Relaxed surfaces of Nb5S2 (I4/mmm)

Miller indices refer to the conventional cell with roughly a = 3.3 Å, c = 23.1 Å. A slab's termination, or an adsorbate's site, needn't be the most stable one. Unless it was free, the lattice is the bulk crystal's, which may come from another functional.

A (001) slab (5 Nb and 2 S atoms), relaxed in RPBE:
7
Lattice="3.3354 0 0 0 3.3354 0 0 0 23.5379" pbc="T T F"
S 0 0 7.394
Nb 1.668 1.668 8.398
Nb 0 0 10.131
Nb 1.668 1.668 11.769
Nb 0 0 13.407
Nb 1.668 1.668 15.14
S 0 0 16.144

A (001) slab with H added as an adsorbate (1 H, 20 Nb and 8 S atoms), relaxed in RPBE with the first 16 atoms held:
29
Lattice="6.6708 0 0 0 6.6708 0 0 0 23.5379" pbc="T T F"
S 0 0 6.144
S 3.335 0 6.144
S 0 3.335 6.144
S 3.335 3.335 6.144
Nb 1.668 1.668 7.148
Nb 5.003 1.668 7.148
Nb 1.668 5.003 7.148
Nb 5.003 5.003 7.148
Nb 0 0 8.881
Nb 3.335 0 8.881
Nb 0 3.335 8.881
Nb 3.335 3.335 8.881
Nb 1.668 1.668 10.519
Nb 5.003 1.668 10.519
Nb 1.668 5.003 10.519
Nb 5.003 5.003 10.519
Nb 3.339 3.339 12.163
Nb 6.668 3.339 12.163
Nb 3.339 6.668 12.163
Nb 6.668 6.668 12.163
Nb 5.003 1.668 13.901
Nb 1.668 5.003 13.901
Nb 5.003 5.003 13.859
Nb 1.668 1.668 14.065
S 3.353 3.353 14.904
S 6.653 3.353 14.904
S 3.353 6.653 14.904
S 6.653 6.653 14.904
H 1.668 1.668 15.856

A (001) slab with OH added as an adsorbate (1 H, 20 Nb, 1 O and 8 S atoms), relaxed in RPBE with the first 16 atoms held:
30
Lattice="6.6708 0 0 0 6.6708 0 0 0 23.5379" pbc="T T F"
S 0 0 6.144
S 3.335 0 6.144
S 0 3.335 6.144
S 3.335 3.335 6.144
Nb 1.668 1.668 7.148
Nb 5.003 1.668 7.148
Nb 1.668 5.003 7.148
Nb 5.003 5.003 7.148
Nb 0 0 8.881
Nb 3.335 0 8.881
Nb 0 3.335 8.881
Nb 3.335 3.335 8.881
Nb 1.668 1.668 10.519
Nb 5.003 1.668 10.519
Nb 1.668 5.003 10.519
Nb 5.003 5.003 10.519
Nb 0.016 0.018 12.167
Nb 3.318 0.009 12.159
Nb 0.007 3.319 12.158
Nb 3.311 3.312 12.167
Nb 4.985 4.99 13.808
Nb 4.976 1.657 13.895
Nb 1.652 4.981 13.895
Nb 1.65 1.654 14.271
S 3.383 3.388 14.884
S 6.576 3.393 14.873
S 3.388 6.58 14.873
S 6.599 6.603 14.885
O 1.727 1.734 16.348
H 1.134 1.138 16.83

A (001) slab (20 Nb and 8 S atoms), relaxed in RPBE with the first 16 atoms held:
28
Lattice="6.6708 0 0 0 6.6708 0 0 0 23.5379" pbc="T T F"
S 0 0 6.144
S 3.335 0 6.144
S 0 3.335 6.144
S 3.335 3.335 6.144
Nb 1.668 1.668 7.148
Nb 5.003 1.668 7.148
Nb 1.668 5.003 7.148
Nb 5.003 5.003 7.148
Nb 0 0 8.881
Nb 3.335 0 8.881
Nb 0 3.335 8.881
Nb 3.335 3.335 8.881
Nb 1.668 1.668 10.519
Nb 5.003 1.668 10.519
Nb 1.668 5.003 10.519
Nb 5.003 5.003 10.519
Nb 3.333 3.334 12.159
Nb 6.667 3.334 12.159
Nb 3.334 6.668 12.159
Nb 6.667 6.668 12.159
Nb 1.658 1.66 13.888
Nb 4.994 1.661 13.885
Nb 1.658 4.996 13.885
Nb 4.993 4.996 13.881
S 3.326 3.328 14.904
S 6.663 3.328 14.904
S 3.326 6.665 14.904
S 6.663 6.665 14.904

A (001) slab (5 Nb and 2 S atoms), relaxed in r2SCAN+rVV10:
7
Lattice="3.3162 0 0 0 3.3162 0 0 0 23.3898" pbc="T T F"
S 0 0 7.376
Nb 1.658 1.658 8.36
Nb 0 0 10.077
Nb 1.658 1.658 11.695
Nb 0 0 13.312
Nb 1.658 1.658 15.03
S 0 0 16.014
